Relaxed structures: P4/nmm LaOCl(001) on P42/mbc PdSe(001)

8 cells of LaOCl(001) on 1 of PdSe(001), with [1-10] along [100]; the film is strained by +0.5% and +0.5% in the plane and −0.3% along its normal. The learned potential PET-MAD placed the film on the substrate, for up to three pairs of terminations. DFT then relaxed up to 6 Å on each side of the interface, with the rest of the substrate held and the rest of the film rigid, and the same atoms of each slab alone.

The interface (48 Cl, 48 La, 48 O, 84 Pd and 84 Se atoms), relaxed in r2SCAN+rVV10:
312
Lattice="11.6486 0 0 0 11.6486 0 0 0 57.6" pbc="T T F"
Pd 10.362 0.346 6.625
Pd 1.305 11.258 6.64
Pd 8.45 2.613 6.991
Pd 3.193 8.982 7.003
Se 1.117 4.652 7.715
Se 7.827 4.783 7.746
Se 10.528 6.954 7.724
Se 2.097 1.542 7.785
Se 3.822 6.82 7.767
Se 9.543 10.087 7.788
Se 6.909 1.041 7.927
Se 4.728 10.583 7.903
Se 4.578 3.84 8.034
Pd 10.295 4.548 7.981
Pd 1.351 7.054 7.996
Se 7.072 7.784 8.032
Pd 4.485 1.405 8.095
Pd 7.15 10.222 8.077
Se 10.492 2.104 8.172
Se 1.147 9.497 8.18
Pd 2.668 4.202 9.581
Pd 8.984 7.452 9.583
Pd 8.55 1.649 9.682
Pd 6.356 4.334 9.665
Pd 5.296 7.303 9.673
Pd 3.091 9.992 9.674
Pd 0.622 1.546 9.752
Pd 11.021 10.093 9.752
Se 4.518 3.783 11.205
Se 7.135 7.867 11.206
Se 10.388 2.063 11.285
Se 1.26 9.584 11.284
Se 6.963 1.124 11.414
Pd 4.521 1.325 11.382
Pd 10.325 4.515 11.427
Se 1.119 4.692 11.385
Se 10.53 6.956 11.387
Pd 1.322 7.13 11.425
Pd 7.124 10.322 11.39
Se 4.683 10.523 11.404
Se 2.105 1.283 11.632
Se 7.883 4.546 11.595
Se 3.765 7.102 11.598
Se 9.54 10.367 11.634
Pd 10.135 0.525 13.166
Pd 7.484 2.697 13.166
Pd 1.66 3.127 13.166
Pd 4.311 5.299 13.166
Pd 7.338 6.35 13.166
Pd 9.989 8.522 13.166
Pd 4.165 8.951 13.166
Pd 1.513 11.123 13.166
Se 2.063 1.281 14.747
Se 7.888 4.544 14.747
Se 3.761 7.105 14.747
Se 9.585 10.368 14.747
Se 6.948 1.124 14.922
Pd 4.51 1.314 14.922
Pd 10.335 4.51 14.922
Se 1.124 4.7 14.922
Se 10.525 6.948 14.922
Pd 1.314 7.138 14.922
Pd 7.138 10.335 14.922
Se 4.7 10.525 14.922
Se 10.368 2.063 15.098
Se 4.544 3.761 15.098
Se 7.105 7.888 15.098
Se 1.281 9.585 15.098
Pd 0.525 1.513 16.679
Pd 8.522 1.66 16.679
Pd 2.697 4.165 16.679
Pd 6.35 4.311 16.679
Pd 5.299 7.338 16.679
Pd 8.951 7.484 16.679
Pd 3.127 9.989 16.679
Pd 11.123 10.135 16.679
Se 10.368 2.063 18.26
Se 4.544 3.761 18.26
Se 7.105 7.888 18.26
Se 1.281 9.585 18.26
Se 6.948 1.124 18.435
Pd 4.51 1.314 18.435
Pd 10.335 4.51 18.435
Se 1.124 4.7 18.435
Se 10.525 6.948 18.435
Pd 1.314 7.138 18.435
Pd 7.138 10.335 18.435
Se 4.7 10.525 18.435
Se 2.063 1.281 18.61
Se 7.888 4.544 18.61
Se 3.761 7.105 18.61
Se 9.585 10.368 18.61
Pd 10.135 0.525 20.192
Pd 7.484 2.697 20.192
Pd 1.66 3.127 20.192
Pd 4.311 5.299 20.192
Pd 7.338 6.35 20.192
Pd 9.989 8.522 20.192
Pd 4.165 8.951 20.192
Pd 1.513 11.123 20.192
Se 2.063 1.281 21.773
Se 7.888 4.544 21.773
Se 3.761 7.105 21.773
Se 9.585 10.368 21.773
Se 6.948 1.124 21.948
Pd 4.51 1.314 21.948
Pd 10.335 4.51 21.948
Se 1.124 4.7 21.948
Se 10.525 6.948 21.948
Pd 1.314 7.138 21.948
Pd 7.138 10.335 21.948
Se 4.7 10.525 21.948
Se 10.368 2.063 22.123
Se 4.544 3.761 22.123
Se 7.105 7.888 22.123
Se 1.281 9.585 22.123
Pd 0.525 1.513 23.704
Pd 8.522 1.66 23.704
Pd 2.697 4.165 23.704
Pd 6.35 4.311 23.704
Pd 5.299 7.338 23.704
Pd 8.951 7.484 23.704
Pd 3.127 9.989 23.704
Pd 11.123 10.135 23.704
Se 10.374 2.025 25.288
Se 4.531 3.758 25.271
Se 7.115 7.893 25.264
Se 1.276 9.634 25.288
Se 6.943 1.105 25.447
Se 4.709 10.546 25.426
Pd 4.505 1.336 25.455
Pd 10.357 4.465 25.507
Se 1.143 4.741 25.49
Se 10.502 6.916 25.499
Pd 1.292 7.186 25.511
Pd 7.143 10.319 25.481
Se 7.911 4.479 25.631
Se 3.741 7.117 25.616
Se 2.066 1.406 25.674
Se 9.586 10.291 25.679
Pd 10.134 0.48 27.208
Pd 7.431 2.64 27.221
Pd 3.996 5.22 27.205
Pd 7.612 6.406 27.168
Pd 4.191 8.968 27.156
Pd 1.529 11.21 27.18
Pd 1.65 3.247 27.337
Pd 9.988 8.444 27.321
Pd 1.272 7.189 28.74
Se 7.868 4.487 28.773
Se 3.772 7.201 28.802
Pd 7.141 10.256 28.823
Se 9.608 10.347 28.848
Se 2.025 1.321 28.869
Pd 4.511 1.445 28.9
Pd 10.382 4.487 28.858
Se 4.579 10.608 28.926
Se 1.1 9.632 28.962
Se 6.953 1.072 29.051
Se 10.544 2.035 29.062
Se 4.284 3.834 29.214
Se 1.122 4.782 29.192
Pd 5.82 5.777 29.193
Se 10.551 6.949 29.182
Se 7.384 7.815 29.189
Pd 8.584 2.514 30.308
Pd 5.256 8.522 30.289
Pd 2.86 10.075 30.567
Cl 6.967 3.035 32.206
Cl 4.034 0.055 32.288
Cl 9.845 0.074 32.295
Cl 1.125 2.95 32.31
Cl 3.995 5.894 32.325
Cl 9.815 5.859 32.336
Cl 1.247 8.896 32.259
Cl 6.881 8.885 32.321
La 1.112 0.1 33.641
La 6.955 0.084 33.638
La 4.002 3.006 33.621
La 9.872 2.991 33.627
La 1.129 5.881 33.623
La 6.944 5.904 33.633
La 9.856 8.824 33.631
La 4.034 8.805 33.657
O 2.579 1.54 34.845
O 5.487 1.546 34.802
O 8.394 1.541 34.836
O 5.49 4.44 34.819
O 8.389 4.447 34.844
O 11.319 4.45 34.848
O 2.566 7.351 34.849
O 8.398 7.376 34.829
O 11.322 7.373 34.801
O 8.401 10.269 34.838
O 11.31 10.267 34.83
O 11.31 1.534 34.858
O 2.571 4.443 34.852
O 5.497 7.354 34.854
O 2.574 10.281 34.852
O 5.495 10.284 34.857
La 4.035 0.086 36.041
La 9.854 0.081 36.041
La 6.94 2.993 36.041
La 4.033 5.9 36.041
La 9.857 5.908 36.021
La 1.121 8.817 36.043
La 1.118 2.991 36.057
La 6.944 8.819 36.054
Cl 1.119 0.08 37.374
Cl 6.944 0.08 37.374
Cl 4.032 2.992 37.374
Cl 9.856 2.992 37.374
Cl 1.119 5.904 37.374
Cl 6.944 5.904 37.374
Cl 4.032 8.817 37.374
Cl 9.856 8.817 37.374
Cl 4.031 0.079 39.169
Cl 9.855 0.079 39.169
Cl 1.119 2.991 39.169
Cl 6.943 2.991 39.169
Cl 4.031 5.904 39.169
Cl 9.855 5.904 39.169
Cl 1.119 8.816 39.169
Cl 6.943 8.816 39.169
La 1.117 0.08 40.5
La 6.942 0.08 40.5
La 4.03 2.992 40.5
La 9.854 2.992 40.5
La 1.117 5.904 40.5
La 6.942 5.904 40.5
La 4.03 8.816 40.5
La 9.854 8.816 40.5
O 2.572 1.536 41.705
O 5.487 1.537 41.706
O 8.396 1.536 41.705
O 11.311 1.537 41.706
O 2.575 4.449 41.706
O 5.484 4.448 41.705
O 8.399 4.449 41.706
O 11.309 4.448 41.705
O 2.572 7.361 41.705
O 5.487 7.361 41.706
O 8.396 7.361 41.705
O 11.311 7.361 41.706
O 2.575 10.274 41.706
O 5.484 10.273 41.705
O 8.399 10.274 41.706
O 11.309 10.273 41.705
La 4.031 0.082 42.91
La 9.855 0.082 42.91
La 1.119 2.994 42.91
La 6.943 2.994 42.91
La 4.031 5.907 42.91
La 9.855 5.907 42.91
La 1.119 8.819 42.91
La 6.943 8.819 42.91
Cl 1.119 0.08 44.241
Cl 6.944 0.08 44.241
Cl 4.032 2.992 44.241
Cl 9.856 2.992 44.241
Cl 1.119 5.904 44.241
Cl 6.944 5.904 44.241
Cl 4.032 8.817 44.241
Cl 9.856 8.817 44.241
Cl 4.031 0.079 46.037
Cl 9.855 0.079 46.037
Cl 1.119 2.991 46.037
Cl 6.943 2.991 46.037
Cl 4.031 5.904 46.037
Cl 9.855 5.904 46.037
Cl 1.119 8.816 46.037
Cl 6.943 8.816 46.037
La 1.12 0.081 47.386
La 6.944 0.081 47.386
La 4.032 2.993 47.386
La 9.856 2.993 47.386
La 1.12 5.906 47.386
La 6.944 5.906 47.386
La 4.032 8.818 47.386
La 9.856 8.818 47.386
O 2.577 1.537 48.584
O 5.49 1.535 48.587
O 8.401 1.537 48.584
O 11.314 1.535 48.587
O 2.578 4.448 48.587
O 5.489 4.449 48.584
O 8.402 4.448 48.587
O 11.313 4.449 48.584
O 2.577 7.361 48.584
O 5.49 7.36 48.587
O 8.401 7.361 48.584
O 11.314 7.36 48.587
O 2.578 10.272 48.587
O 5.489 10.273 48.584
O 8.402 10.272 48.587
O 11.313 10.273 48.584
La 4.033 0.083 49.789
La 9.857 0.083 49.789
La 1.121 2.995 49.789
La 6.945 2.995 49.789
La 4.033 5.907 49.789
La 9.857 5.907 49.789
La 1.121 8.82 49.789
La 6.945 8.82 49.789
Cl 1.119 0.076 51.198
Cl 6.943 0.076 51.198
Cl 4.031 2.988 51.198
Cl 9.855 2.988 51.198
Cl 1.119 5.9 51.198
Cl 6.943 5.9 51.198
Cl 4.031 8.812 51.198
Cl 9.855 8.812 51.198

The strained slab of P4/nmm LaOCl(001) alone (48 Cl, 48 La and 48 O atoms), relaxed in r2SCAN+rVV10:
144
Lattice="11.6486 0 0 0 11.6486 0 0 0 32" pbc="T T F"
Cl 4.052 0.018 6.534
Cl 9.875 0.018 6.534
Cl 1.139 2.931 6.534
Cl 6.963 2.93 6.534
Cl 4.052 5.842 6.534
Cl 9.875 5.843 6.534
Cl 1.14 8.753 6.534
Cl 6.963 8.755 6.534
La 1.139 0.022 7.927
La 6.962 0.021 7.927
La 4.051 2.934 7.927
La 9.875 2.934 7.927
La 1.139 5.846 7.927
La 6.963 5.846 7.927
La 4.05 8.758 7.927
La 9.875 8.758 7.927
O 2.595 1.476 9.131
O 5.507 1.476 9.132
O 8.419 1.476 9.132
O 11.332 1.477 9.131
O 2.595 4.389 9.132
O 5.507 4.388 9.132
O 8.419 4.388 9.132
O 11.331 4.389 9.131
O 2.595 7.301 9.132
O 5.507 7.301 9.132
O 8.419 7.301 9.131
O 11.331 7.301 9.132
O 2.595 10.213 9.131
O 5.507 10.213 9.131
O 8.419 10.212 9.131
O 11.331 10.213 9.131
La 4.051 0.021 10.335
La 9.874 0.021 10.335
La 1.139 2.933 10.335
La 6.963 2.933 10.335
La 4.051 5.846 10.335
La 9.875 5.845 10.335
La 1.138 8.758 10.335
La 6.963 8.758 10.335
Cl 1.138 0.02 11.669
Cl 6.962 0.02 11.669
Cl 4.05 2.932 11.669
Cl 9.874 2.932 11.669
Cl 1.138 5.844 11.669
Cl 6.962 5.844 11.669
Cl 4.05 8.756 11.669
Cl 9.874 8.756 11.669
Cl 4.05 0.019 13.465
Cl 9.874 0.019 13.465
Cl 1.137 2.931 13.465
Cl 6.962 2.931 13.465
Cl 4.05 5.843 13.465
Cl 9.874 5.843 13.465
Cl 1.137 8.755 13.465
Cl 6.962 8.755 13.465
La 1.136 0.019 14.796
La 6.96 0.019 14.796
La 4.048 2.932 14.796
La 9.872 2.932 14.796
La 1.136 5.844 14.796
La 6.96 5.844 14.796
La 4.048 8.756 14.796
La 9.872 8.756 14.796
O 2.591 1.476 16.001
O 5.505 1.477 16.002
O 8.415 1.476 16.001
O 11.33 1.477 16.002
O 2.593 4.389 16.002
O 5.503 4.388 16.001
O 8.418 4.389 16.002
O 11.327 4.388 16.001
O 2.591 7.3 16.001
O 5.505 7.301 16.002
O 8.415 7.3 16.001
O 11.33 7.301 16.002
O 2.593 10.213 16.002
O 5.503 10.212 16.001
O 8.418 10.213 16.002
O 11.327 10.212 16.001
La 4.049 0.022 17.206
La 9.873 0.022 17.206
La 1.137 2.934 17.206
La 6.961 2.934 17.206
La 4.049 5.846 17.206
La 9.873 5.846 17.206
La 1.137 8.758 17.206
La 6.961 8.758 17.206
Cl 1.138 0.02 18.537
Cl 6.962 0.02 18.537
Cl 4.05 2.932 18.537
Cl 9.874 2.932 18.537
Cl 1.138 5.844 18.537
Cl 6.962 5.844 18.537
Cl 4.05 8.756 18.537
Cl 9.874 8.756 18.537
Cl 4.05 0.019 20.333
Cl 9.874 0.019 20.333
Cl 1.137 2.931 20.333
Cl 6.962 2.931 20.333
Cl 4.05 5.843 20.333
Cl 9.874 5.843 20.333
Cl 1.137 8.755 20.333
Cl 6.962 8.755 20.333
La 1.138 0.021 21.682
La 6.962 0.021 21.682
La 4.05 2.933 21.682
La 9.875 2.933 21.682
La 1.138 5.845 21.682
La 6.962 5.845 21.682
La 4.05 8.757 21.682
La 9.875 8.757 21.682
O 2.595 1.476 22.88
O 5.508 1.475 22.883
O 8.419 1.476 22.88
O 11.332 1.475 22.883
O 2.596 4.387 22.883
O 5.507 4.389 22.88
O 8.42 4.387 22.883
O 11.332 4.389 22.88
O 2.595 7.301 22.88
O 5.508 7.299 22.883
O 8.419 7.301 22.88
O 11.332 7.299 22.883
O 2.596 10.211 22.883
O 5.507 10.213 22.88
O 8.42 10.211 22.883
O 11.332 10.213 22.88
La 4.052 0.023 24.085
La 9.876 0.023 24.085
La 1.139 2.935 24.085
La 6.964 2.935 24.085
La 4.052 5.847 24.085
La 9.876 5.847 24.085
La 1.139 8.759 24.085
La 6.964 8.759 24.085
Cl 1.137 0.015 25.493
Cl 6.962 0.015 25.493
Cl 4.05 2.927 25.493
Cl 9.874 2.927 25.493
Cl 1.137 5.839 25.493
Cl 6.962 5.839 25.493
Cl 4.05 8.752 25.493
Cl 9.874 8.752 25.493
